At2I (C2)

This crystal was modelled from At2Br (C2; itself a constructed crystal) by replacing Br by I.

Method
We optimised the atoms and lattice with plane-wave rVV10 in our DFT code, keeping the symmetry. We then ran the hybrid HSE06+D3(BJ) (VASP) on the result. For comparison we relaxed it with r2SCAN+D3(BJ) (our DFT code).

Computing times, on virtual CPUs of a shared AMD EPYC server
Method | k-points | One run
rVV10 (our DFT code) | 7×7×2 | 2.1 min on 1 CPU
r2SCAN+D3(BJ) (our DFT code) | 7×7×2 | 89 s on 1 CPU
HISS (our DFT code) | 4×4×1 | 91 s on 2 CPUs
HSE06+D3(BJ) (VASP) | 4×4×1 | not given
One run is the wall time to compute the 6-atom cell from scratch, at fixed geometry with those k-points, plus any analysis of its bands, orbitals and charges, which differs between methods.

Spin-orbit coupling is left out of the properties listed below, though the crystal holds I. The formation energy's elemental references include the I2 molecule. Spin-orbit coupling splits the 6p bands of At by 2 eV or more, so the gaps, masses and densities of states of a method without it are rough. The geometry comes from the rVV10 functional, which tends to make lattice constants too large, by up to about 3%.

Structure
The crystal is monoclinic (C2). Its primitive cell in POSCAR format:
At2I
1.0
-2.2997 3.9181 -0.1236
2.2997 3.9181 -0.1236
0 -0.8942 -15.1412
I At
2 4
Direct
0.8802 0.5389 0.3344
0.4611 0.1198 0.6656
0.9622 0.0378 0
0.6187 0.3813 0.5
0.4202 0.7258 0.1671
0.2742 0.5798 0.8329

Properties
Method | Band gap (eV) | Formation energy (eV/atom) | Volume per atom (Å³) | Bulk modulus (GPa)
rVV10 | 0.80 | −0.381 | 45.56 | 15
HSE06+D3(BJ) | 1.43 | n/a | n/a | n/a
r2SCAN+D3(BJ) | 1.03 | −0.423 | 46.47 | 11

In rVV10 the gap is indirect; the valence edge is mainly At p; the conduction edge is mainly At p and I p. BEEF-vdW in the program VASP has no result, as it relaxes the parent to another structure. The hybrid HSE06+D3(BJ) in our DFT code has no result, as its relaxation didn't settle in 14 steps.

Stability
At 0 K, rVV10 finds no imaginary vibration at the zone centre, though r2SCAN+D3(BJ) finds a vibration that is very soft or unstable.